Relaxed structures: P4/mbm V3B2(201) on P63/mmc Mg(0001)

2 cells of V3B2(201) on 11 of Mg(0001), with [10-2] along [5-4-10]; the film is strained by +2.5% and −2.8% in the plane and +0.2% along its normal. The learned potential PET-MAD placed the film on the substrate, for up to three pairs of terminations. DFT then relaxed up to 6 Å on each side of the interface, with the rest of the substrate held and the rest of the film rigid, and the same atoms of each slab alone.

The interface (48 B, 55 Mg and 72 V atoms), relaxed in r2SCAN+rVV10:
175
Lattice="-1.5709 8.1625 0 -10.9962 -2.7208 0 0 0 38.4" pbc="T T F"
Mg -9.425 -1.814 7.484
Mg -10.996 0.907 7.484
Mg -7.854 0.907 7.484
Mg -4.713 0.907 7.484
Mg -1.571 0.907 7.484
Mg -9.425 3.628 7.484
Mg -6.283 3.628 7.484
Mg -3.142 3.628 7.484
Mg -7.854 6.349 7.484
Mg -4.713 6.349 7.484
Mg -1.571 6.349 7.484
Mg -10.995 -0.908 10.1
Mg -7.853 -0.908 10.1
Mg -4.711 -0.908 10.1
Mg -9.424 1.813 10.1
Mg -6.282 1.813 10.1
Mg -3.14 1.813 10.1
Mg -10.995 4.534 10.1
Mg -7.853 4.534 10.1
Mg -4.711 4.534 10.1
Mg -1.57 4.534 10.1
Mg -3.14 7.255 10.1
Mg -9.425 -1.814 12.697
Mg -10.996 0.907 12.697
Mg -7.854 0.907 12.697
Mg -4.713 0.907 12.697
Mg -1.571 0.907 12.697
Mg -9.425 3.628 12.697
Mg -6.283 3.628 12.697
Mg -3.142 3.628 12.697
Mg -7.854 6.349 12.697
Mg -4.713 6.349 12.697
Mg -1.571 6.349 12.697
Mg -4.738 -0.871 15.25
Mg -3.178 1.794 15.21
Mg -7.8 4.549 15.231
Mg -4.753 4.532 15.216
Mg -3.125 7.246 15.231
Mg -7.872 -0.962 15.27
Mg -10.974 -0.88 15.321
Mg -9.436 1.816 15.264
Mg -6.26 1.826 15.321
Mg -11.016 4.539 15.289
Mg -1.606 4.549 15.326
Mg -7.827 0.782 17.727
Mg -1.653 0.96 17.698
Mg -3.346 3.498 17.695
Mg -9.25 3.759 17.697
Mg -4.669 6.283 17.676
Mg -7.747 6.351 17.832
Mg -1.538 6.399 17.95
Mg -11.052 1.024 17.978
Mg -9.656 -1.724 18.145
Mg -4.611 0.718 18.134
Mg -6.224 3.622 18.183
B -3.015 1.544 19.812
B -7.914 4.598 19.788
B -8.614 0.157 19.878
V -2.218 -0.546 20.035
B -2.435 5.968 19.984
V -7.742 -1.914 20.094
V -7.952 2.312 20.058
V -2.281 3.693 20.113
V -6.436 0.299 20.212
V -0.855 1.683 20.225
V -4.403 5.036 20.189
V -9.977 3.726 20.27
V -6.538 6.346 20.535
B -4.142 0.394 20.586
V -4.888 2.489 20.588
B -11.964 2.698 20.649
B -6.485 4.04 20.601
V -12.074 4.978 20.608
B -9.645 -0.997 20.651
V -10.409 1.132 20.692
B -6.689 -1.352 21.878
B -1.204 0.01 21.892
B -9.035 2.35 21.913
B -3.535 3.699 21.884
V -2.731 1.584 22.044
V -8.212 4.503 22.047
V -8.229 0.228 22.067
V -2.724 5.858 22.103
V -6.799 2.431 22.298
V -1.3 3.791 22.337
V -10.329 5.833 22.321
V -4.837 7.195 22.285
V -10.855 -0.992 22.62
V -5.358 0.371 22.59
V -10.884 3.291 22.634
V -5.382 4.642 22.597
B -10.078 1.189 22.825
B -4.585 2.543 22.777
B -12.387 4.884 22.801
B -6.877 6.241 22.765
B -7.124 0.788 23.935
B -1.634 2.143 23.942
B -9.439 4.481 23.939
B -3.954 5.844 23.94
V -7.068 -1.497 24.108
V -1.58 -0.134 24.112
V -8.647 2.389 24.111
V -3.16 3.742 24.108
V -9.18 -0.178 24.407
V -3.688 1.183 24.393
V -7.22 4.586 24.394
V -1.728 5.947 24.411
V -11.298 1.151 24.699
V -5.799 2.514 24.681
V -11.283 5.436 24.697
V -5.789 6.797 24.685
B -5.738 0.228 24.847
B -5.006 4.697 24.844
B -11.239 -1.134 24.857
B -10.499 3.337 24.857
B -8.292 -1.535 26.011
B -2.794 -0.175 26.011
B -7.553 2.935 26.011
B -2.055 4.295 26.011
V -7.5 0.648 26.178
V -2.002 2.008 26.178
V -9.071 4.533 26.168
V -3.573 5.893 26.168
V -6.075 -1.426 26.459
V -0.577 -0.066 26.459
V -9.607 1.976 26.459
V -4.109 3.337 26.459
V -11.714 3.303 26.747
V -6.216 4.663 26.747
V -10.144 -0.585 26.753
V -4.646 0.775 26.753
B -11.667 1.013 26.923
B -6.169 2.373 26.923
B -10.916 5.485 26.921
B -5.418 6.846 26.921
B -8.717 0.617 28.059
B -3.219 1.978 28.059
B -7.978 5.087 28.063
B -2.48 6.447 28.063
V -7.915 -1.481 28.238
V -2.417 -0.121 28.238
V -7.938 2.792 28.256
V -2.44 4.153 28.256
V -6.5 0.739 28.558
V -1.002 2.099 28.558
V -10.031 4.138 28.561
V -4.532 5.498 28.561
V -10.566 1.577 28.78
V -5.068 2.937 28.78
V -12.144 5.473 28.776
V -6.646 6.834 28.776
B -9.758 -0.54 28.967
B -4.26 0.82 28.967
B -12.094 3.152 28.978
B -6.596 4.512 28.978
V -8.401 0.678 30.218
V -2.903 2.039 30.218
V -8.308 5.009 30.232
V -2.81 6.37 30.232
B -6.843 -0.902 30.267
B -1.345 0.458 30.267
B -9.137 2.763 30.254
B -3.639 4.123 30.254
V -8.919 -1.907 30.628
V -3.421 -0.547 30.628
V -6.885 2.878 30.628
V -1.387 4.239 30.628
V -10.921 -0.525 30.767
V -5.423 0.835 30.767
V -11.05 3.71 30.788
V -5.552 5.07 30.788
B -10.243 1.612 30.983
B -4.745 2.972 30.983
B -12.472 5.321 30.98
B -6.974 6.681 30.98

The strained slab of P4/mbm V3B2(201) alone (48 B and 72 V atoms), relaxed in r2SCAN+rVV10:
120
Lattice="-1.5709 8.1625 0 -10.9962 -2.7208 0 0 0 25.6" pbc="T T F"
B -8.598 0.194 7.234
B -3.1 1.555 7.234
B -7.874 4.659 7.231
B -2.376 6.019 7.231
V -7.888 2.313 7.432
V -2.389 3.673 7.432
V -9.32 6.244 7.422
V -3.822 7.604 7.422
V -6.42 0.252 7.581
V -0.922 1.612 7.581
V -9.89 3.689 7.575
V -4.393 5.05 7.576
B -9.669 -0.99 7.946
B -4.171 0.37 7.946
B -11.959 2.686 7.945
B -6.461 4.047 7.944
V -10.416 1.119 8.013
V -4.918 2.48 8.013
V -12.055 4.966 7.992
V -6.557 6.326 7.992
B -6.712 -1.362 9.246
B -1.214 -0.001 9.246
B -9.041 2.341 9.254
B -3.543 3.701 9.254
V -8.24 0.22 9.43
V -2.742 1.58 9.43
V -8.231 4.489 9.436
V -2.732 5.85 9.436
V -6.812 2.414 9.663
V -1.314 3.775 9.663
V -10.34 5.823 9.662
V -4.842 7.183 9.662
V -10.868 -1.001 9.96
V -5.37 0.359 9.96
V -10.888 3.276 9.978
V -5.39 4.636 9.978
B -10.09 1.179 10.166
B -4.592 2.539 10.166
B -12.394 4.871 10.161
B -6.896 6.231 10.161
B -7.134 0.782 11.305
B -1.636 2.142 11.305
B -9.456 4.474 11.304
B -3.958 5.835 11.304
V -7.085 -1.505 11.471
V -1.587 -0.145 11.471
V -8.66 2.378 11.466
V -3.162 3.739 11.466
V -9.192 -0.184 11.764
V -3.694 1.177 11.764
V -7.233 4.578 11.766
V -1.735 5.938 11.766
V -11.306 1.146 12.05
V -5.808 2.506 12.05
V -11.293 5.429 12.056
V -5.795 6.789 12.056
B -11.246 -1.141 12.218
B -5.748 0.219 12.218
B -10.511 3.328 12.218
B -5.013 4.688 12.218
B -8.3 -1.543 13.376
B -2.802 -0.182 13.376
B -7.562 2.927 13.377
B -2.064 4.288 13.377
V -7.509 0.64 13.543
V -2.011 2.001 13.543
V -9.08 4.526 13.534
V -3.582 5.886 13.534
V -6.084 -1.434 13.824
V -0.586 -0.073 13.824
V -9.616 1.969 13.824
V -4.118 3.329 13.824
V -10.152 -0.592 14.118
V -4.654 0.768 14.118
V -11.723 3.295 14.112
V -6.224 4.656 14.112
B -11.675 1.005 14.288
B -6.177 2.366 14.288
B -10.925 5.478 14.286
B -5.427 6.838 14.286
B -8.725 0.61 15.424
B -3.227 1.97 15.424
B -7.987 5.079 15.428
B -2.489 6.44 15.428
V -7.923 -1.489 15.604
V -2.425 -0.128 15.604
V -7.947 2.785 15.621
V -2.449 4.146 15.621
V -6.509 0.732 15.923
V -1.011 2.092 15.923
V -10.039 4.131 15.926
V -4.541 5.491 15.926
V -10.574 1.569 16.146
V -5.076 2.93 16.146
V -12.153 5.466 16.141
V -6.655 6.826 16.141
B -9.767 -0.548 16.332
B -4.268 0.813 16.332
B -12.102 3.144 16.343
B -6.604 4.505 16.343
B -6.852 -0.91 17.632
B -1.354 0.451 17.632
V -8.41 0.671 17.583
V -2.912 2.031 17.583
B -9.146 2.755 17.619
B -3.648 4.116 17.619
V -8.317 5.002 17.597
V -2.819 6.362 17.597
V -8.928 -1.914 17.993
V -3.43 -0.554 17.993
V -6.894 2.871 17.993
V -1.396 4.231 17.993
V -10.93 -0.532 18.133
V -5.432 0.828 18.133
V -11.059 3.702 18.154
V -5.561 5.063 18.154
B -10.252 1.604 18.349
B -4.754 2.965 18.349
B -12.481 5.314 18.345
B -6.983 6.674 18.345
